Relaxed structures from a DFT study of interstitial H near the interface of orthorhombic Hf0.5Zr0.5O2(100) on amorphous SiO2

They can include metastable forms and reference structures, such as a clean host or a free molecule. Learned potentials proposed many of the starting structures, and made any amorphous part.

A periodic cell (HHf50O348Si74Zr50, charge -1), relaxed in HSE06:
523
Lattice="11.3553 11.343 0 -11.2586 11.343 0 0 0 25.8547" pbc="T T T"
O -1.616 7.967 0.026
O -1.566 19.316 0.022
O -0.06 21.585 0.049
O -0.102 10.237 0.056
O 2.885 5.988 0.165
O -6.35 7.637 0.247
O 4.958 7.634 0.241
O -4.516 12.398 0.181
O 6.789 12.398 0.189
O 2.935 17.332 0.16
O 0.353 6.772 0.323
O -4.038 8.838 0.265
O 7.27 8.838 0.269
O -1.946 13.218 0.283
O 9.358 13.217 0.288
O 0.402 18.117 0.319
O -8.859 10.914 0.384
O 2.454 10.912 0.379
O -6.357 15.472 0.405
O 4.949 15.467 0.421
Zr -2.194 4.111 0.973
Hf 1.097 4.965 0.979
Zr -8.854 13.165 0.969
Zr 2.461 13.165 0.966
Zr -2.139 15.459 0.957
Hf 1.148 16.312 0.969
Hf -7.749 9.294 1.085
Hf 3.562 9.287 1.074
Zr -0.013 8.578 1.214
Zr 0.037 19.927 1.209
Zr 4.648 5.829 1.312
Zr -4.476 10.681 1.295
Zr 6.831 10.682 1.296
Zr 4.696 17.174 1.314
Hf -3.083 7.384 1.413
Hf -0.801 11.936 1.444
Hf 10.506 11.935 1.449
Hf -5.353 14.118 1.368
Hf 5.96 14.116 1.385
Hf -3.027 18.726 1.41
O -2.519 10.741 1.754
O 8.784 10.739 1.764
O 4.288 12.947 1.791
O -7.023 12.952 1.788
O -0.343 15.038 1.84
O -0.401 3.693 1.856
O -4.717 6.193 1.882
O 1.861 8.448 1.893
O -4.662 17.531 1.866
O 1.908 19.789 1.893
O 2.007 3.395 2.447
O -5.992 10.079 2.414
O 5.317 10.076 2.41
O -3.575 14.658 2.43
O 2.068 14.737 2.449
O 7.736 14.655 2.446
O 0.925 1.082 2.464
O 0.979 12.422 2.459
O -2.423 5.6 2.598
O -1.406 7.919 2.57
O -2.363 16.94 2.579
O -1.35 19.263 2.565
O 3.189 5.577 2.656
O -7.158 7.911 2.675
O 4.159 7.907 2.664
O -0.284 10.221 2.694
O 3.249 16.921 2.663
O -0.23 21.564 2.685
O -4.794 12.358 2.75
O 6.515 12.355 2.767
O 0.698 6.141 2.936
O 0.759 17.48 2.929
O -3.823 8.688 2.962
O 7.489 8.675 2.975
O -8.297 10.733 3.026
O 3.011 10.735 3.029
O -5.974 15.389 2.995
O 5.341 15.383 3.011
O -1.522 1.609 3.117
O -1.47 12.963 3.103
Zr 0.247 2.832 3.636
Zr 2.428 7.323 3.626
Zr -6.675 11.843 3.626
Zr 4.636 11.837 3.632
Zr 0.306 14.183 3.622
Zr -4.197 16.446 3.649
Zr 2.465 18.669 3.636
Zr -4.247 5.104 3.671
Zr -2.047 9.687 3.731
Zr 9.268 9.691 3.735
Hf 3.418 4.068 4.021
Hf -1.004 6.287 4.029
Hf -5.658 8.585 3.976
Hf 5.658 8.585 3.978
Hf -10.057 10.869 3.993
Hf 1.249 10.879 3.985
Hf -3.316 13.144 4.024
Hf 3.48 15.417 4.029
Hf -0.942 17.633 4.022
Hf 7.994 13.134 4.054
O -0.966 4.233 4.529
O -5.466 6.53 4.481
O 5.842 6.531 4.462
O 1.264 8.799 4.508
O -3.21 11.095 4.528
O -7.761 13.325 4.459
O 3.574 13.332 4.476
O -0.9 15.573 4.516
O 1.305 20.138 4.51
O 8.091 11.08 4.558
O 0.511 1.27 5.036
O -6.245 10.338 5.031
O 5.074 10.334 5.022
O 0.558 12.624 5.028
O -1.681 19.426 5.049
O 2.756 5.809 5.118
O -1.734 8.088 5.057
O -3.963 14.89 5.053
O 7.348 14.893 5.069
O 2.809 17.155 5.122
O 1.675 3.546 5.233
O -2.828 5.814 5.234
O 3.944 8.067 5.245
O 1.742 14.886 5.234
O -2.767 17.132 5.189
O -7.349 8.072 5.272
O -0.589 10.373 5.272
O -5.066 12.631 5.345
O -0.555 21.721 5.251
O 6.258 12.624 5.383
O 0.195 6.537 5.71
O -4.334 8.824 5.667
O 6.956 8.805 5.725
O -8.83 11.09 5.713
O 2.479 11.105 5.702
O -2.087 13.354 5.745
O -6.589 15.588 5.703
O 4.744 15.607 5.718
O 0.236 17.862 5.713
O 9.221 13.352 5.77
Zr -2.197 4.065 6.317
Zr 4.579 6.331 6.278
Zr 0.07 8.627 6.272
Zr -4.461 10.886 6.296
Zr 6.86 10.878 6.348
Zr -8.963 13.141 6.289
Zr 2.363 13.146 6.296
Zr -2.146 15.402 6.299
Zr 4.623 17.684 6.295
Zr 0.096 19.996 6.307
Hf -3.186 7.426 6.597
Hf -7.676 9.673 6.622
Hf 3.62 9.668 6.581
Hf -0.895 11.974 6.615
Hf -3.118 18.706 6.559
Hf 1.368 5.141 6.666
Hf 10.409 11.937 6.652
Hf -5.406 14.227 6.67
Hf 5.903 14.22 6.687
Hf 1.411 16.479 6.656
O -4.83 17.452 7.038
O -4.882 6.256 7.119
O 1.917 8.56 7.128
O 1.977 19.876 7.121
O -0.361 4.014 7.176
O -2.635 10.848 7.177
O 8.69 10.787 7.206
O -7.135 13.093 7.182
O 4.179 13.109 7.212
O -0.301 15.306 7.153
O 0.811 1.17 7.602
O -1.416 7.967 7.638
O -5.917 10.238 7.65
O 5.31 10.254 7.611
O 0.873 12.481 7.593
O -1.378 19.296 7.633
O 3.151 5.672 7.689
O -3.634 14.763 7.715
O 7.667 14.802 7.728
O 3.198 17.004 7.692
O 4.295 7.985 7.836
O -0.277 10.224 7.824
O -2.445 16.984 7.804
O -0.172 21.561 7.774
O 1.987 3.413 7.937
O -2.533 5.706 7.852
O -7.035 7.986 7.878
O 2.038 14.744 7.945
O -4.755 12.502 7.986
O 6.565 12.522 8.028
O 0.767 6.295 8.335
O -3.788 8.589 8.32
O 0.813 17.611 8.334
O -1.546 1.813 8.416
O 7.515 8.145 8.362
O -8.264 10.83 8.368
O 3.05 10.839 8.366
O -1.488 13.111 8.414
O -6.016 15.299 8.422
O 5.297 15.333 8.43
H 7.077 10.239 8.835
Zr -4.362 5.246 8.92
Zr 2.528 7.454 8.871
Zr -2.088 9.752 8.887
Zr 0.223 14.238 8.944
Zr -4.313 16.604 8.888
Zr 2.547 18.782 8.878
Zr 0.175 2.902 8.954
Zr 8.863 9.68 9.009
Zr -6.543 11.985 8.953
Zr 4.782 11.971 8.988
Hf -10.144 10.825 9.135
Hf 1.214 10.845 9.145
Hf -1.084 6.44 9.181
Hf 5.752 8.776 9.233
Hf -1.047 17.782 9.152
Hf 3.43 4.05 9.347
Hf -5.604 8.722 9.291
Hf -3.34 13.288 9.343
Hf 7.99 13.329 9.389
Hf 3.476 15.396 9.352
O 1.228 8.79 9.644
O -5.596 6.633 9.695
O 5.68 6.612 9.659
O 1.285 20.125 9.656
O -0.981 4.394 9.83
O -0.931 15.707 9.819
O -2.999 11.298 9.971
O -7.724 13.327 9.988
O 3.591 13.325 9.994
O 0.62 1.231 10.105
O 8.416 11.437 10.122
O 0.68 12.584 10.105
O 2.738 5.852 10.247
O -1.69 8.181 10.228
O -6.133 10.488 10.24
O -1.618 19.484 10.236
O 5.132 10.486 10.326
O 2.791 17.187 10.257
O -2.882 6.011 10.408
O -0.586 10.396 10.362
O -3.955 15.075 10.397
O 7.355 15.098 10.43
O -2.829 17.324 10.376
O -0.561 21.723 10.362
O 3.918 8.232 10.503
O 1.61 3.564 10.624
O -7.404 8.221 10.558
O -5.058 12.819 10.636
O 1.666 14.904 10.635
O 6.255 12.837 10.668
O 7.234 9.07 10.828
O -4.272 8.989 10.934
O 0.028 6.586 11.011
O -6.596 15.671 11.05
O 0.076 17.913 10.992
O -9.037 10.868 11.132
O 2.268 10.887 11.104
O -2.1 13.579 11.134
O 4.711 15.674 11.059
O -2.117 2.297 11.17
Zr 4.473 6.439 11.408
Zr 0.156 8.691 11.439
Zr 0.173 20.043 11.423
Zr -2.245 4.327 11.508
Zr -9.089 12.903 11.506
Zr 2.223 12.924 11.511
Zr -2.21 15.638 11.47
Zr 4.51 17.773 11.453
Hf 10.023 11.789 11.65
Zr -4.568 10.993 11.68
Zr 6.782 11.04 11.717
Hf -1.274 11.779 11.657
Hf 1.254 5.294 11.847
Hf -3.061 7.598 11.832
Hf 1.28 16.634 11.848
Hf -2.978 18.918 11.805
O 6.411 6.459 12.107
Hf -5.353 14.417 12.099
Hf 5.958 14.436 12.13
O -4.915 6.419 12.161
O 1.858 8.296 12.26
Hf -7.969 9.523 12.313
Hf 3.4 9.558 12.255
O 1.858 19.617 12.3
O -0.426 4.045 12.529
O -0.397 15.36 12.516
O 0.284 1.526 12.597
O -2.851 11.154 12.589
O 0.317 12.856 12.601
O 8.461 11.22 12.67
O 3.032 5.855 12.817
O 3.049 17.196 12.834
O -1.399 8.222 12.876
O -0.336 10.371 12.939
O -1.351 19.551 12.882
O -0.304 21.709 12.937
O -2.518 5.859 13.007
O -7.794 12.39 12.969
O 3.521 12.377 12.961
O -2.464 17.181 12.973
O 4.636 7.807 13.126
O -6.153 10.435 13.074
O 5.191 10.445 13.096
O -5.176 12.644 13.139
O -6.685 7.775 13.187
O 6.129 12.67 13.168
O -3.82 15.209 13.218
O 7.503 15.21 13.245
O 1.901 3.328 13.269
O 1.934 14.647 13.285
Si 0.293 2.907 13.405
O 7.293 8.389 13.442
Si 0.323 14.239 13.412
Si 6.128 7.325 13.512
O -4.012 8.341 13.52
Si -5.191 7.29 13.567
O -6.714 14.799 13.578
O 4.575 14.81 13.59
O 0.828 5.911 13.76
Si -6.477 11.889 13.774
Si 4.835 11.892 13.789
O 0.841 17.224 13.77
Si -0.953 9.314 14.012
Si -0.926 20.66 14.012
O 2.74 9.91 14.133
Si -3.446 16.554 14.12
Si -3.488 5.209 14.154
O -8.597 9.897 14.188
Si 2.306 6.173 14.302
Si 2.313 17.507 14.319
Si 3.172 3.554 14.376
Si 3.204 14.895 14.391
O -4.805 6.086 14.624
O -4.747 17.466 14.571
O 0.337 8.767 14.8
O 0.346 20.12 14.831
O -0.254 2.705 14.863
O -0.236 14.035 14.865
Si 1.913 8.98 15.137
O -2.077 9.613 15.138
O 9.192 9.61 15.126
O 2.91 4.936 15.162
O 2.572 7.494 15.166
O 2.928 16.274 15.176
O 2.563 18.821 15.198
Si 1.918 20.312 15.184
O -6.513 12.043 15.404
O 4.793 12.044 15.417
O -2.617 5.019 15.499
O -8.4 13.743 15.474
O 2.911 13.742 15.495
O -2.589 16.369 15.476
O -10.908 11.656 15.986
O 0.406 11.659 15.989
Si -0.24 1.793 16.19
Si -0.211 13.126 16.197
Si -7.169 13.199 16.361
Si 4.148 13.203 16.376
O -1.767 7.368 16.471
O -6.206 14.509 16.541
O -1.748 18.715 16.462
Si -2.059 8.957 16.633
O -1.761 12.931 16.607
O 9.562 12.96 16.594
O 5.118 14.508 16.556
Si -2.052 20.304 16.623
Si -1.894 5.784 16.739
O 1.828 9.592 16.659
Si -1.87 17.13 16.722
O 1.826 20.922 16.707
O -0.502 5.023 17.065
Si 0.585 10.506 17.137
O -0.481 16.365 17.053
Si 0.582 21.856 17.151
O 0.551 2.65 17.308
O 0.573 13.992 17.313
O -3.775 14.423 17.334
O -3.479 9.162 17.443
O 7.782 9.157 17.428
O -0.811 9.686 17.388
O 7.548 14.413 17.367
O -0.821 21.046 17.391
Si -5.236 14.929 17.759
Si 6.088 14.928 17.776
O -7.603 12.762 17.868
O 3.718 12.763 17.882
Si -2.572 13.519 17.867
Si 8.767 13.517 17.877
Si -0.212 3.821 18.124
O -2.673 5.578 18.124
Si -0.194 15.168 18.119
O -2.652 16.922 18.104
O -5.184 16.503 18.159
O 6.146 16.504 18.169
O 0.908 11.315 18.506
O -10.491 11.352 18.512
O -1.553 3.102 18.718
O -3.187 12.294 18.704
O 8.191 12.269 18.703
O -1.537 14.449 18.708
Si -4.204 8.92 18.902
Si 7.072 8.92 18.895
Si -3.967 5.815 19.02
Si -3.941 17.158 19.007
O -5.717 14.092 19.051
O 5.601 14.095 19.07
O -5.819 9.058 19.188
O 5.46 9.061 19.194
O 0.678 4.334 19.341
O -3.977 7.387 19.307
O 7.301 7.385 19.296
Si -7.028 13.196 19.338
O 0.695 15.68 19.338
Si 4.292 13.195 19.352
O 1.29 6.895 19.703
O 1.345 18.231 19.689
O -3.5 9.963 19.918
O 7.789 9.954 19.908
Si 0.335 10.94 19.97
Si -2.793 11.407 19.989
Si 8.511 11.389 20.012
O 0.646 20.705 20.039
Si 0.37 22.276 19.992
O 0.565 9.364 20.077
O -1.218 11.245 20.055
O -6.586 11.872 20.125
O 4.739 11.874 20.139
O 10.075 11.193 20.184
O -3.847 5.066 20.439
Si 1.174 5.431 20.384
O -8.197 8.7 20.418
O 3.089 8.715 20.437
O -7.974 14.004 20.393
O 3.341 14 20.403
O -3.808 16.409 20.424
Si 1.209 16.772 20.377
Si 1.552 8.227 20.588
Si -6.594 8.789 20.611
Si 4.695 8.792 20.622
Si 1.619 19.565 20.567
O 2.642 5.092 20.929
O 2.673 16.422 20.924
O -10.241 11.75 21.15
O 1.031 11.763 21.154
O -6.178 15.674 21.247
O 5.121 15.701 21.244
O -3.227 12.215 21.293
O 8.018 12.216 21.282
Si 3.562 3.892 21.445
O 5.206 7.448 21.37
O -6.084 7.451 21.368
Si 3.609 15.239 21.447
O 0.197 5.515 21.675
O -6.232 9.944 21.691
O 5.068 9.941 21.703
Si -6.573 11.51 21.706
Si 4.726 11.507 21.72
Si -4.672 15.951 21.706
Si 6.629 15.957 21.713
O 0.237 16.872 21.67
O 1.055 7.938 22.105
O 1.114 19.289 22.085
O -4.008 14.596 22.256
O 7.271 14.594 22.268
O -7.984 11.761 22.391
O 3.301 11.75 22.377
Si -4.002 13.001 22.433
Si 7.277 13 22.445
O -5.5 12.409 22.509
O 5.781 12.407 22.546
Si -9.559 11.975 22.581
Si 1.731 11.977 22.579
O -4.796 5.768 22.849
Si 0.459 6.614 22.846
O -4.747 17.107 22.839
Si 0.511 17.973 22.836
Si -5.826 7.021 22.91
Si 5.479 7.014 22.909
O 3.341 3.651 23.036
O 3.393 14.997 23.037
O 1.381 2.106 23.169
O 1.428 13.453 23.168
O -0.898 6.748 23.703
O 4.106 6.666 23.667
O -10.067 10.899 23.69
O 1.228 10.901 23.689
O 4.154 18.019 23.663
O -0.844 18.111 23.695
O -5.126 8.217 23.768
O 6.184 8.208 23.767
O -3.183 12.734 23.802
O 8.116 12.736 23.804
O 1.632 6.216 23.861
O 1.682 17.572 23.854
Si 2.537 14.175 24.149
Si 2.487 2.832 24.151
Si 2.844 6.932 24.681
Si 2.893 18.283 24.679
O -7.966 13.066 24.982
O 3.343 13.064 24.977
O 2.686 8.459 25.174
O 2.734 19.808 25.178
Si -1.108 6.428 25.296
Si -5.421 8.668 25.275
Si 5.89 8.665 25.272
Si -10.166 11.081 25.278
Si 1.143 11.079 25.278
Si -3.33 13.238 25.303
Si 7.975 13.239 25.308
Si -1.056 17.779 25.286
O 1.858 3.565 25.507
O 1.911 14.908 25.505
O -0.568 16.137 25.542
O -0.62 4.789 25.557
O -6.09 10.092 25.657
O 5.219 10.088 25.651
O -3.813 14.739 25.657
O 7.491 14.738 25.668
O 0.586 1.202 25.796
O -2.658 5.883 25.841
O 0.638 12.543 25.795
O -2.606 17.231 25.827
